Relaxed surfaces of TlGd4Al3Ta2O16 (C2/c)

Miller indices refer to the conventional cell with roughly a = 44.5 Å, b = 5.3 Å, c = 5.3 Å, beta = 96.2°. A slab's termination, or an adsorbate's site, needn't be the most stable one. Unless it was free, the lattice is the bulk crystal's, which may come from another functional.

A (110) slab (12 Al, 16 Gd, 64 O, 8 Ta and 4 Tl atoms), relaxed in r2SCAN+rVV10 with the first 43 atoms held:
104
Lattice="5.3353 0 0 -2.3795 22.2632 0 0 0 27.0058" pbc="T T F"
O 2.442 18.087 11.424
Gd 3.891 4.714 11.488
O -0.052 13.707 11.456
O 1.392 8.41 11.56
Al 1.471 6.525 11.732
O 1.578 4.644 11.923
Gd 4.367 8.363 11.994
O -0.226 18.003 12.13
O 3.182 2.397 12.206
Al 1.478 10.2 12.168
Gd 3.925 12.037 12.342
O 1.378 15.756 12.413
Al 1.485 13.875 12.604
O 1.564 11.99 12.776
Gd -0.935 15.685 12.848
O 0.514 2.313 12.912
O 3.008 6.693 12.88
Ta 1.497 17.991 13.109
O 0.34 6.647 13.264
O 3 9.777 13.257
Tl -1.046 21.172 13.509
O 0.333 9.734 13.621
O 4.246 4.431 13.714
O 1.61 19.648 13.738
O 3.014 14.032 13.752
Ta 4.127 2.095 13.866
O 4.014 0.337 14.089
O 0.346 13.986 14.138
O 3.005 17.131 14.094
Gd 1.223 4.397 14.154
Al 4.139 6.215 14.341
Gd 1.699 8.063 14.518
O 0.337 17.079 14.533
O -1.104 11.772 14.608
Al 4.146 9.889 14.779
O 2.619 2.699 15.025
O 4.06 8.006 14.951
Gd 1.257 11.716 15.041
Al -1.183 13.564 15.218
O 2.61 5.793 15.42
Gd 1.733 15.381 15.404
O -0.049 2.647 15.465
O -1.058 19.442 15.469
O 0.574 3.519 7.577
O 3.634 1.812 7.744
Tl 1.436 0.735 7.794
O 3.765 5.263 8.242
O 0.524 7.115 8.218
Ta 4.283 3.327 8.453
O 0.524 10.582 8.629
Gd 1.486 5.195 8.786
O 0.499 14.368 9.052
Al 4.314 6.885 9.153
Gd 1.562 8.776 9.315
O 3.899 12.397 9.313
O 3.962 8.71 9.406
O 0.391 17.705 9.395
Al -1.023 10.602 9.611
Gd 1.459 12.398 9.612
O 2.677 3.431 9.838
Al -1.041 14.096 10.008
O -1.311 19.898 10.005
O -0.038 3.372 10.145
O 2.712 6.532 10.215
Gd 1.548 15.973 10.184
O -1.455 15.972 10.335
O 1.269 0.894 10.436
Ta -1.052 18.172 10.446
O -0.044 6.363 10.607
O 2.652 10.604 10.67
Tl 2.177 21.309 10.744
O 2.656 13.805 11.056
Ta 1.487 2.498 11.21
O -0.073 10.568 11.153
Ta -1.108 17.69 15.742
O 0.026 5.858 15.793
O 2.583 9.992 15.814
O -1.317 15.345 15.843
O 2.579 13.157 16.165
O -0.011 9.922 16.31
O -0.037 13.069 16.646
O 2.452 17.418 16.561
Ta 1.634 2.195 16.671
Tl 1.972 21.144 16.718
O 1.132 0.5 16.857
Gd 4.175 4.168 16.92
Al 1.646 5.908 16.945
O 1.299 7.773 17.101
Gd 4.235 7.783 17.22
O 1.102 4.124 17.339
Al 1.664 9.664 17.336
O -0.189 17.317 17.409
O 3.196 2.317 17.645
Al 1.652 13.187 17.716
Gd -1.149 11.405 17.815
O 1.236 14.994 17.789
O 3.198 5.933 17.906
O 1.272 11.357 18.024
Gd -1.115 15.082 18.094
O 3.206 9.41 18.28
Ta 1.668 17.451 18.277
O 3.201 13.204 18.703
O 1.767 19.142 18.718
O 2.986 16.567 19.231

A (31-1) slab (18 Al, 24 Gd, 96 O, 12 Ta and 6 Tl atoms), relaxed in r2SCAN+rVV10 with the first 57 atoms held:
156
Lattice="7.4915 0 0 0.2593 22.457 0 0 0 26.3246" pbc="T T F"
O 7.301 3.903 11.115
O 4.212 13.011 11.146
O 4.361 3.277 11.211
O 5.756 15.208 11.261
O 1.997 11.469 11.377
Tl 1.848 0.005 11.712
O 0.344 9.348 11.677
Al 0.13 11.229 11.687
Al 3.875 11.229 11.687
O 7.407 13.109 11.696
Tl 5.903 22.453 11.662
O 5.754 10.988 11.997
O 1.995 7.249 12.113
O 3.538 9.446 12.228
O 3.389 19.18 12.163
Al 0.124 7.585 12.334
Al 3.872 7.584 12.332
O 0.449 18.554 12.259
O 4.237 5.73 12.441
O 2.02 4.177 12.648
O 5.752 7.932 12.555
Gd 5.976 17.027 12.715
O 0.437 15.489 12.832
Gd 2.192 17.034 12.754
O 3.627 14.903 12.933
O 0.347 1.739 12.967
Ta 0.126 3.499 13.043
O 7.402 5.833 13.021
Gd 1.903 13.341 13.023
Ta 3.852 3.502 13.063
Gd 5.587 13.352 13.084
O 3.64 11.844 13.477
O 5.789 19.42 13.508
O 0.588 21.266 13.472
O 3.471 1.849 13.588
O 5.762 3.696 13.553
O 0.419 11.272 13.583
Gd 2.156 9.774 14.038
Gd 5.963 9.763 13.976
O 4.148 17.282 14.04
Ta 3.933 19.616 14.017
Ta 7.699 19.613 13.998
O 0.432 8.213 14.128
O 3.712 21.377 14.094
O 3.622 7.627 14.229
Gd 1.867 6.081 14.306
Gd 5.574 6.088 14.345
O 2.039 18.938 14.412
O 5.798 15.184 14.506
O 7.314 17.386 14.619
Al 0.187 15.531 14.729
Al 3.935 15.531 14.727
O 3.61 4.562 14.802
O 0.521 13.669 14.833
O 0.67 3.936 14.898
O 2.064 15.866 14.948
O 5.796 12.127 15.064
O 5.874 10.906 7.742
Tl 1.985 0.087 7.88
O 3.728 12.341 8.044
Tl 6.106 20.898 7.975
O 0.42 1.925 8.069
Al 4.083 10.573 8.084
O 3.929 8.81 8.15
O 1.727 10.675 8.206
O 3.684 1.702 8.345
Al 7.476 10.413 8.27
O 7.096 18.344 8.515
O 0.449 5.12 8.557
O 5.719 6.715 8.638
Al 3.914 7.103 8.696
O 4.105 17.804 8.667
Al 7.545 6.964 8.773
O 7.428 8.751 8.759
O 1.986 7.14 8.926
Ta 0.157 3.361 9.128
O 5.74 3.506 9.056
O 3.659 5.149 9.109
O 7.338 14.361 9.136
O 4.101 14.93 9.175
Gd 2.315 16.416 9.167
Gd 5.886 16.423 9.159
Ta 3.829 3.199 9.343
Gd 5.569 12.833 9.25
Gd 1.983 12.644 9.376
O 4.356 20.616 9.73
O 7.291 11.289 9.837
O 1.975 3.231 9.935
O 4.095 10.617 9.945
O 2.019 18.731 9.867
Gd 2.138 9.117 10.085
Ta 7.631 18.901 10.233
O 7.366 20.714 10.21
Ta 3.939 18.939 10.252
Gd 5.791 9.092 10.371
O 0.4 16.636 10.413
O 4.077 7.495 10.498
Gd 5.607 5.473 10.643
O 7.392 6.873 10.61
Gd 1.887 5.537 10.675
O 2.018 14.55 10.808
O 5.736 18.269 10.783
Al 7.648 14.846 11.001
O 3.529 16.736 11.013
Al 3.895 14.865 11.06
Al 3.942 11.906 15.344
O 4.179 10.003 15.413
Al 0.184 11.944 15.383
O 3.71 13.751 15.402
O 2.083 11.625 15.685
Tl 2.234 0.852 15.753
O 7.371 10.116 15.829
O 5.801 7.979 15.876
O 7.176 19.899 15.886
Al 3.912 8.22 15.992
Al 0.213 8.278 16.017
O 4.196 19.261 16.031
Tl 5.852 0.822 16.062
O 0.572 6.484 16.11
O 2.079 8.665 16.194
O 5.817 4.93 16.341
Gd 5.858 17.604 16.304
O 4.154 16.135 16.459
Gd 2.222 17.64 16.515
O 3.639 6.553 16.578
O 7.404 15.466 16.578
Ta 0.13 4.183 16.807
O 4.138 2.507 16.902
Ta 3.928 4.279 16.858
Gd 5.579 13.911 16.912
Gd 1.977 14.057 16.869
O 2.033 4.453 17.165
O 7.245 2.541 17.3
O 4.195 11.783 17.273
O 7.469 12.385 17.26
Gd 5.881 10.304 17.425
Gd 2.387 10.391 17.495
O 4.084 21.705 17.452
O 7.683 17.948 17.629
Ta 7.596 20.184 17.709
Ta 4.015 19.981 17.813
Gd 5.713 6.685 17.938
O 7.534 8.464 17.945
O 4.126 8.894 17.897
O 2.035 19.819 17.898
O 7.593 21.927 17.858
Gd 1.837 6.628 17.956
Al 7.592 16.276 18.172
O 3.84 14.309 18.272
O 1.83 15.933 18.255
Al 4.066 16.068 18.328
O 3.824 17.857 18.257
O 7.476 5.401 18.414
O 5.841 19.746 18.448
O 4.253 5.123 18.559
O 5.907 15.986 18.567

A (111) slab (18 Al, 24 Gd, 96 O, 12 Ta and 6 Tl atoms), relaxed in r2SCAN+rVV10 with the first 61 atoms held:
156
Lattice="7.4915 0 0 0.1512 22.3894 0 0 0 26.4219" pbc="T T F"
O 7.51 3.883 11.084
O 5.86 6.018 11.336
O 2.105 9.745 11.388
O 3.647 7.556 11.525
Al 0.238 9.417 11.602
Al 3.983 9.417 11.602
Tl 2.211 20.615 11.576
Tl 5.907 20.607 11.627
O 4.32 11.278 11.678
O 5.862 9.088 11.815
O 2.107 12.816 11.868
O 0.456 14.95 12.119
O 0.778 1.473 12.231
O 7.515 11.189 12.23
Al 0.244 13.07 12.191
Al 3.987 13.07 12.193
O 3.718 2.096 12.347
O 2.097 17.144 12.321
Gd 1.975 3.694 12.38
Gd 5.682 3.688 12.419
O 5.864 13.314 12.51
O 3.622 14.857 12.7
O 3.73 5.179 12.815
Ta 4.007 17.165 12.847
O 0.54 5.765 12.913
Ta 0.241 17.162 12.866
O 4.388 18.899 12.895
O 5.838 16.391 13.016
Gd 2.264 7.269 13.343
Gd 6.071 7.279 13.281
O 0.527 8.833 13.407
O 4.406 21.831 13.383
O 3.748 9.408 13.495
O 7.512 18.799 13.518
Gd 2.011 10.971 13.559
Gd 5.695 10.962 13.62
O 5.928 1.849 13.885
Ta 4.034 1.079 14.035
O 3.735 12.476 13.988
O 7.53 21.731 14.006
Ta 0.268 1.076 14.054
O 0.545 13.062 14.086
O 0.653 3.383 14.201
O 5.903 4.926 14.392
Gd 2.3 14.547 14.522
Gd 6.084 14.553 14.483
O 2.178 1.097 14.581
O 0.557 16.145 14.554
Al 0.288 5.171 14.708
Al 4.031 5.17 14.71
O 4.252 7.051 14.671
O 3.497 16.767 14.67
O 3.819 3.29 14.782
O 2.169 5.425 15.034
O 5.905 9.153 15.086
O 7.446 6.963 15.223
Al 0.292 8.824 15.3
Al 4.037 8.824 15.3
Tl 2.215 20.015 15.325
Tl 6.011 20.023 15.274
O 0.629 10.685 15.376
O 5.754 9.882 7.786
Tl 2.091 20.867 7.908
O 2.292 9.833 8.037
Al 0.146 9.983 8.012
Tl 5.746 20.548 8.05
O 0.313 8.197 8.075
Al 4.039 10.177 8.126
O 0.285 11.81 8.103
O 3.794 15.505 8.17
O 3.818 18.918 8.172
O 0.363 19.149 8.438
O 4.141 2.539 8.522
O 3.964 11.887 8.513
O 5.863 13.722 8.541
Al 0.213 13.61 8.614
Al 4.003 13.723 8.6
O 5.911 17.191 8.598
O 0.066 2.751 8.658
O 2.091 13.651 8.815
Gd 1.799 4.202 8.934
Ta 4.016 17.219 8.896
Gd 5.734 4.25 8.991
O 7.511 5.631 9.119
O 4.246 6.222 9.115
O 0.279 15.443 9.148
Ta 0.232 17.468 9.2
Gd 6.075 7.858 9.441
Gd 2.16 7.968 9.467
O 2.115 17.227 9.514
O 4.192 9.358 9.726
O 0.605 22.339 9.739
Gd 1.956 11.574 9.846
O 7.505 10.018 9.866
Gd 5.845 11.619 9.87
O 3.803 22.346 10.053
Ta 3.948 1.736 10.224
Ta 0.231 1.644 10.275
O 2.092 2.455 10.279
O 7.497 13.087 10.377
O 4.181 13.743 10.443
O 4.318 3.995 10.625
O 5.852 1.757 10.735
O 2.104 5.494 10.697
Gd 2.219 15.097 10.703
Gd 6.031 15.084 10.716
O 4.318 16.779 10.79
Al 0.228 5.787 11.034
Al 3.984 5.829 11.003
O 0.457 7.635 10.958
O 7.171 17.546 10.981
O 2.159 8.533 15.565
O 5.907 12.151 15.621
O 4.687 0.819 15.871
O 3.756 10.599 15.865
Al 4.003 12.419 15.89
Al 0.281 12.451 15.874
O 4.334 14.242 15.881
O 0.043 1.513 16.043
Gd 5.82 3.102 15.983
O 2.164 12.723 16.224
O 7.414 14.181 16.3
O 5.855 16.333 16.316
Gd 2.02 3.054 16.352
O 0.076 4.6 16.463
O 2.125 15.703 16.547
O 4.378 5.293 16.562
Ta 0.281 16.474 16.662
Ta 3.945 16.565 16.666
O 0.584 18.197 16.765
Gd 2.156 6.579 16.995
Gd 6.081 6.802 17.126
O 0.56 21.465 17.102
O 4.364 8.428 17.226
O 0.084 8.928 17.196
Gd 1.904 10.358 17.2
Gd 5.788 10.383 17.191
O 3.715 18.186 17.224
O 3.982 21.164 17.42
O 4.225 2.707 17.554
Ta 4.147 0.482 17.658
O 0.177 11.91 17.743
Ta 0.248 0.71 17.783
O 4.322 12.286 17.835
Gd 5.751 14.037 17.836
O 2.229 1.009 17.924
Gd 2.033 14.113 18.028
Al 4.184 4.358 18.105
O 2.447 4.641 18.173
O 0.245 2.789 18.28
Al 0.054 4.546 18.317
O 3.979 15.358 18.281
O 0.422 6.32 18.35
O 0.248 15.526 18.391
O 5.91 0.562 18.49
O 5.766 4.88 18.659

A (31-1) slab (18 Al, 24 Gd, 96 O, 12 Ta and 6 Tl atoms), relaxed in r2SCAN+rVV10 with the first 62 atoms held:
156
Lattice="7.4915 0 0 0.2593 22.457 0 0 0 26.7413" pbc="T T F"
Tl 5.752 1.312 11.342
Tl 1.956 1.321 11.393
O 0.452 10.665 11.358
Al 0.238 12.545 11.367
Al 3.983 12.545 11.367
O 7.515 14.426 11.377
O 5.862 12.305 11.677
O 2.103 8.566 11.794
O 3.497 20.496 11.844
O 3.647 10.763 11.908
O 0.557 19.87 11.939
Al 0.232 8.902 12.014
Al 3.98 8.901 12.012
O 4.345 7.046 12.122
O 5.86 9.248 12.236
O 2.128 5.494 12.329
Gd 6.084 18.344 12.396
Gd 2.3 18.351 12.435
O 0.545 16.805 12.513
O 0.455 3.055 12.648
O 3.735 16.22 12.614
Ta 0.234 4.816 12.724
Ta 3.96 4.819 12.744
O 7.51 7.15 12.701
Gd 2.011 14.658 12.703
Gd 5.695 14.669 12.765
O 0.437 0.126 13.153
O 5.87 5.012 13.234
O 3.748 13.16 13.158
O 5.897 20.737 13.188
O 3.579 3.166 13.269
O 0.527 12.588 13.264
Gd 2.264 11.091 13.719
Gd 6.071 11.08 13.657
O 4.256 18.599 13.72
Ta 0.315 20.93 13.678
Ta 4.041 20.933 13.698
O 3.561 0.237 13.774
O 0.54 9.529 13.808
O 3.73 8.944 13.909
Gd 1.975 7.398 13.987
Gd 5.682 7.405 14.026
O 2.147 20.255 14.093
O 5.906 16.501 14.186
O 7.422 18.702 14.3
Al 0.296 16.848 14.41
Al 4.043 16.847 14.408
O 3.718 5.879 14.483
O 0.629 14.986 14.514
O 0.778 5.253 14.578
O 2.172 17.183 14.628
O 5.905 13.444 14.745
Tl 2.06 1.971 15.029
O 4.252 11.323 15.045
Tl 5.755 1.98 15.08
Al 0.292 13.204 15.054
Al 4.037 13.204 15.054
O 3.823 15.084 15.064
O 2.17 12.964 15.364
O 5.903 9.224 15.481
O 7.297 21.155 15.531
O 7.446 11.421 15.595
O 3.087 13.826 7.814
Tl 5.874 0.51 7.929
O 5.775 8.3 8.206
O 7.267 19.537 8.186
O 5.842 4.667 8.301
O 4.183 19.067 8.34
Al 0.136 8.339 8.424
O 0.385 6.513 8.522
O 2.335 8.459 8.49
O 0.342 10.084 8.452
Al 4.062 8.114 8.561
Gd 4.945 13.938 8.731
O 2.147 4.452 8.845
O 7.393 15.779 8.834
Gd 6.009 17.691 8.836
O 4.234 2.455 8.915
O 4.234 16.23 8.884
Gd 2.378 17.7 8.855
Ta 4.094 4.212 9.046
Ta 0.168 4.428 8.973
O 3.953 6.41 9.086
Gd 1.394 14.054 9.058
O 7.466 2.714 9.428
O 4.48 21.891 9.414
O 7.28 12.561 9.481
O 4.209 11.877 9.575
O 2.119 20.036 9.578
Gd 2.211 10.472 9.826
Gd 6.11 10.586 9.838
Ta 4.046 20.223 9.886
Ta 7.715 20.193 9.871
O 7.406 21.996 9.943
Gd 1.973 6.832 10.246
O 4.252 8.882 10.172
O 0.516 17.96 10.176
O 7.528 8.26 10.293
Gd 5.801 6.866 10.391
O 2.092 15.834 10.495
O 5.834 19.545 10.465
O 7.463 5.169 10.742
Al 0.217 16.195 10.719
Al 3.996 16.165 10.731
O 3.606 18.025 10.709
O 4.486 4.489 10.876
O 4.333 14.333 10.866
O 2.082 12.807 11.035
O 5.86 16.551 11.022
O 0.633 7.68 15.729
Al 0.274 9.514 15.66
Al 4.01 9.528 15.683
O 4.308 20.604 15.732
O 2.14 9.874 15.925
O 5.904 6.153 15.976
Gd 6.04 18.979 15.996
Gd 2.388 18.957 16.099
O 4.319 17.457 16.159
O 3.747 7.809 16.315
Gd 5.834 15.32 16.306
O 7.54 16.852 16.254
O 4.306 3.696 16.49
Ta 0.204 5.425 16.469
Ta 4.012 5.488 16.507
Gd 2.073 15.359 16.495
O 2.123 5.659 16.846
O 7.252 3.755 16.911
O 0.165 13.99 16.893
O 4.311 13.128 16.992
O 4.128 0.584 17.297
Gd 2.375 11.647 17.276
O 0.457 19.306 17.279
Ta 7.72 21.51 17.348
Gd 6.109 11.417 17.411
O 7.255 0.795 17.506
O 7.501 9.438 17.546
Ta 4.144 21.296 17.51
Gd 1.838 7.911 17.581
Gd 5.764 7.893 17.582
O 4.254 10.129 17.596
O 2.166 21.301 17.576
O 2.003 17.187 17.935
Al 0.303 17.653 17.858
O 4.198 15.693 18.026
Al 4.281 17.479 18.001
O 3.88 19.223 17.972
O 7.543 6.57 18.072
O 6.004 20.932 18.066
O 4.443 6.151 18.215
O 6.092 17.529 18.252
Tl 5.59 2.721 18.498
Al 4.197 14.044 18.518
O 0.529 11.819 18.595
Al 0.328 13.517 18.61
O 2.289 13.844 18.628
O 5.968 13.664 18.951

A (20-1) slab (12 Al, 16 Gd, 64 O, 8 Ta and 4 Tl atoms), relaxed in r2SCAN+rVV10 with the first 43 atoms held:
104
Lattice="5.259 0 0 2.6295 22.3041 0 0 0 27.4586" pbc="T T F"
O 1.728 6.022 11.573
O 5.066 15.024 11.73
O 2.408 18.756 11.836
Gd 3.972 5.993 11.927
Al 1.316 7.837 11.924
Gd 3.9 9.706 11.944
O 6.181 9.661 12.247
O 2.985 3.703 12.337
Al 6.574 11.506 12.407
O 4.903 19.309 12.478
O 1.707 13.35 12.567
Gd 3.988 13.305 12.871
Al 6.572 15.175 12.891
Gd 3.917 17.018 12.887
O 5.48 4.255 12.978
O 2.823 7.987 13.085
O 6.16 16.989 13.242
O 5.453 7.345 13.4
Ta 6.588 19.287 13.428
O 2.813 11.065 13.504
O 7.017 21.006 13.545
Tl 1.279 0.177 13.729
O 4.387 1.652 13.914
Ta 3.958 3.371 14.03
O 5.442 11.592 13.955
O 2.823 15.313 14.058
O 3.531 5.668 14.217
O 5.452 14.671 14.374
O 2.851 18.402 14.48
Gd 1.287 5.64 14.572
Al 3.943 7.483 14.568
Gd 1.359 9.353 14.588
O 4.337 9.307 14.892
O 2.274 3.349 14.981
Al 3.944 11.152 15.051
O 5.615 18.955 15.122
O 3.552 12.997 15.211
Gd 6.53 12.951 15.515
Al 3.946 14.821 15.535
Gd 6.601 16.664 15.531
O 5.038 3.902 15.622
O 2.436 7.633 15.729
O 4.358 16.636 15.886
Tl 1.191 3.178 6.361
O 3.429 3.579 7.229
O 5.687 5.069 7.715
O 5.615 8.297 8.341
Ta 3.997 4.719 8.505
O 3.469 6.608 8.572
O 5.603 12.11 8.844
Gd 1.296 6.461 9.257
Al 4.088 8.224 9.313
Gd 1.203 10.12 9.279
O 5.598 15.535 9.273
O 4.113 10.074 9.494
O 2.439 4.297 9.721
O 3.541 13.705 9.811
O 5.61 19.321 9.753
Al 4.084 11.938 9.851
O 5.049 4.69 10.24
Gd 6.551 13.667 10.166
Al 4.07 15.409 10.277
Gd 6.434 17.299 10.285
O 2.471 8.329 10.367
O 4.065 17.324 10.449
O 3.446 21.135 10.496
O 5.035 7.726 10.804
O 2.458 11.471 10.799
Ta 4.071 19.497 10.778
Tl 4.167 0.44 11.149
O 0.886 2.096 11.097
Ta 1.344 3.801 11.299
O 2.451 15.612 11.332
O 5.055 11.897 11.38
O 5.119 7.047 16.046
O 2.419 10.733 16.049
Ta 3.989 18.928 16.163
O 3.57 20.656 16.163
O 5.088 11.163 16.645
O 2.392 14.908 16.581
Ta 1.497 3.26 16.766
O 5.06 14.259 17.029
O 2.388 18.033 17.077
O 1.228 5.33 17.233
Al 1.486 7.248 17.214
Tl 6.85 22.043 17.162
O 0.837 1.714 17.278
Gd 4.063 5.377 17.304
Gd 3.94 9.034 17.305
Al 1.462 10.744 17.599
O 3.091 3.444 17.681
O 6.188 8.94 17.654
O 4.893 18.529 17.831
O 1.505 12.602 17.91
Al 6.68 14.538 18.08
O 3.035 7.111 18.159
Gd 3.816 12.621 18.194
Gd 3.887 16.309 18.308
O 6.082 16.18 18.53
O 2.978 10.56 18.591
Ta 6.738 18.428 18.72
O 6.994 20.174 18.88
O 2.94 14.405 19.091
O 2.784 17.649 19.752

A (10-1) slab (24 Al, 32 Gd, 128 O, 16 Ta and 8 Tl atoms), relaxed in r2SCAN+rVV10 with the first 84 atoms held:
208
Lattice="5.259 0 0 0 44.2184 0 0 0 25.8492" pbc="T T F"
Gd 3.9 9.195 11.346
Gd 3.988 31.305 11.346
O 1.728 5.493 11.418
Gd 3.917 16.567 11.408
O 0.901 27.602 11.418
Gd 3.972 38.677 11.408
Ta 1.301 3.19 11.508
Al 1.316 7.337 11.549
O 1.707 12.888 11.529
Ta 1.329 25.299 11.508
Al 1.313 29.446 11.549
O 0.922 34.997 11.529
O 0.872 1.469 11.598
Al 1.315 11.037 11.591
Al 1.313 14.738 11.632
O 1.758 20.605 11.584
Tl 3.908 22.092 11.591
O 1.758 23.578 11.598
Al 1.315 33.146 11.591
Al 1.316 36.847 11.632
O 0.872 42.715 11.584
Tl 3.98 44.201 11.591
O 0.922 9.187 11.653
Ta 1.329 18.884 11.674
O 1.707 31.296 11.653
Ta 1.301 40.994 11.674
Gd 3.972 5.507 11.774
Gd 3.988 12.879 11.836
O 0.901 16.581 11.763
Gd 3.917 27.616 11.774
Gd 3.9 34.988 11.836
O 1.728 38.69 11.763
O 2.985 3.282 12.454
O 4.903 25.391 12.454
O 2.823 7.625 12.684
O 2.813 10.731 12.732
O 5.066 29.734 12.684
O 5.076 32.841 12.732
O 2.823 15.014 12.775
O 2.851 18.132 12.824
O 5.065 37.124 12.775
O 5.038 40.241 12.824
O 0.221 3.907 13.025
O 2.408 26.017 13.025
O 0.194 7.025 13.074
O 0.183 11.308 13.117
O 2.435 29.134 13.074
O 2.446 33.417 13.117
O 0.193 14.415 13.165
O 2.436 36.524 13.165
O 0.356 18.758 13.395
O 2.274 40.867 13.395
Gd 1.359 9.161 14.013
Gd 1.271 31.27 14.013
O 3.531 5.458 14.086
Gd 1.342 16.533 14.075
O 4.358 27.568 14.086
Gd 1.287 38.642 14.075
Ta 3.958 3.155 14.175
Al 3.943 7.302 14.217
O 3.552 12.853 14.196
Ta 3.93 25.264 14.175
Al 3.946 29.411 14.217
O 4.337 34.962 14.196
O 4.387 1.434 14.265
O 4.337 9.152 14.32
Al 3.944 11.002 14.258
Al 3.946 14.703 14.3
Ta 3.93 18.85 14.342
O 3.501 20.571 14.251
Tl 1.351 22.057 14.258
O 3.501 23.543 14.265
O 3.552 31.261 14.32
Al 3.944 33.112 14.258
Al 3.943 36.812 14.3
Ta 3.958 40.959 14.342
O 4.387 42.68 14.251
Tl 1.279 44.166 14.258
Gd 1.287 5.472 14.441
O 4.358 16.546 14.431
Gd 1.342 27.581 14.441
O 3.531 38.656 14.431
Gd 1.271 12.844 14.503
Gd 1.359 34.953 14.503
O 0.116 3.966 7.739
O 2.513 26.074 7.739
O 0.29 7.288 7.965
O 0.328 11.186 7.998
O 0.323 14.637 8.032
O 0.338 18.471 8.006
O 2.34 29.397 7.965
O 2.301 33.295 7.998
O 2.306 36.745 8.032
O 2.29 40.58 8.006
O 3.418 20.345 8.495
O 4.471 42.452 8.493
Gd 1.164 9.194 8.654
Gd 1.173 16.518 8.747
Gd 1.465 31.303 8.654
Gd 1.456 38.627 8.746
Tl 1.001 0.086 8.795
O 3.443 5.58 8.761
O 3.547 12.905 8.803
Tl 1.628 22.2 8.797
O 4.445 27.689 8.761
O 4.342 35.014 8.803
O 4.27 1.59 8.886
Ta 4.056 3.377 8.867
O 4.132 9.234 8.929
O 3.619 23.699 8.89
Ta 3.833 25.487 8.867
O 3.757 31.343 8.929
Gd 1.24 5.517 9.008
Al 4.037 7.294 8.99
Al 4.078 11.125 9.021
O 4.083 16.579 8.973
Ta 4.066 18.774 9
Gd 1.39 27.626 9.007
Al 3.852 29.403 8.99
Al 3.811 33.235 9.02
O 3.806 38.688 8.972
Ta 3.822 40.882 9
Gd 1.288 12.863 9.105
Al 4.066 14.647 9.051
Gd 1.341 34.972 9.105
Al 3.822 36.756 9.051
O 2.21 3.361 9.76
O 0.42 25.47 9.759
O 2.421 7.682 9.976
O 2.446 10.808 9.997
O 2.44 15.001 10.044
O 0.208 29.791 9.976
O 0.183 32.917 9.997
O 0.189 37.11 10.044
O 2.373 18.14 10.125
O 0.256 40.249 10.125
O 4.987 3.935 10.432
O 2.902 26.045 10.432
O 5.023 7.103 10.512
O 5.051 11.323 10.542
O 2.865 29.212 10.512
O 2.838 33.433 10.542
O 5.039 14.509 10.574
O 2.849 36.618 10.574
O 4.88 18.85 10.721
O 3.008 40.96 10.721
O 2.251 3.189 15.128
O 0.379 25.298 15.128
O 2.409 7.531 15.275
O 2.421 10.716 15.307
O 2.394 14.936 15.337
O 0.22 29.64 15.276
O 0.208 32.826 15.307
O 0.236 37.046 15.337
O 2.357 18.105 15.417
O 0.272 40.213 15.417
O 5.003 3.9 15.725
O 2.885 26.009 15.724
O 5.069 7.038 15.805
O 2.819 29.148 15.805
O 5.075 11.232 15.852
O 5.05 14.358 15.873
O 2.813 33.341 15.852
O 2.838 36.467 15.873
O 4.839 18.679 16.09
O 3.05 40.788 16.09
Gd 3.918 9.177 16.744
Gd 3.971 31.286 16.744
Ta 1.436 3.265 16.849
Al 1.437 7.393 16.799
Al 1.448 10.914 16.829
Gd 3.869 16.523 16.842
Ta 1.193 25.376 16.85
Al 1.192 29.502 16.799
Al 1.181 33.024 16.829
Gd 4.02 38.632 16.842
O 1.453 5.461 16.876
O 1.502 12.806 16.92
Al 1.407 14.746 16.859
O 1.176 27.571 16.877
O 1.127 34.915 16.92
Al 1.222 36.855 16.859
O 0.917 9.134 17.046
Ta 1.426 18.663 16.982
O 1.64 20.45 16.963
O 1.712 31.244 17.046
Ta 1.203 40.772 16.982
O 0.99 42.559 16.959
Gd 3.803 5.522 17.102
O 0.814 16.46 17.088
Tl 3.63 21.953 17.054
Gd 4.085 27.632 17.103
O 1.816 38.569 17.088
Tl 4.258 44.058 17.053
Gd 3.794 12.845 17.195
Gd 4.095 34.955 17.195
O 0.789 1.695 17.354
O 1.841 23.806 17.356
O 2.968 3.569 17.843
O 2.953 7.403 17.817
O 4.919 25.678 17.843
O 4.935 29.513 17.817
O 2.958 10.853 17.851
O 2.919 14.752 17.884
O 4.931 32.963 17.851
O 4.969 36.861 17.884
O 2.745 18.074 18.11
O 5.143 40.184 18.11
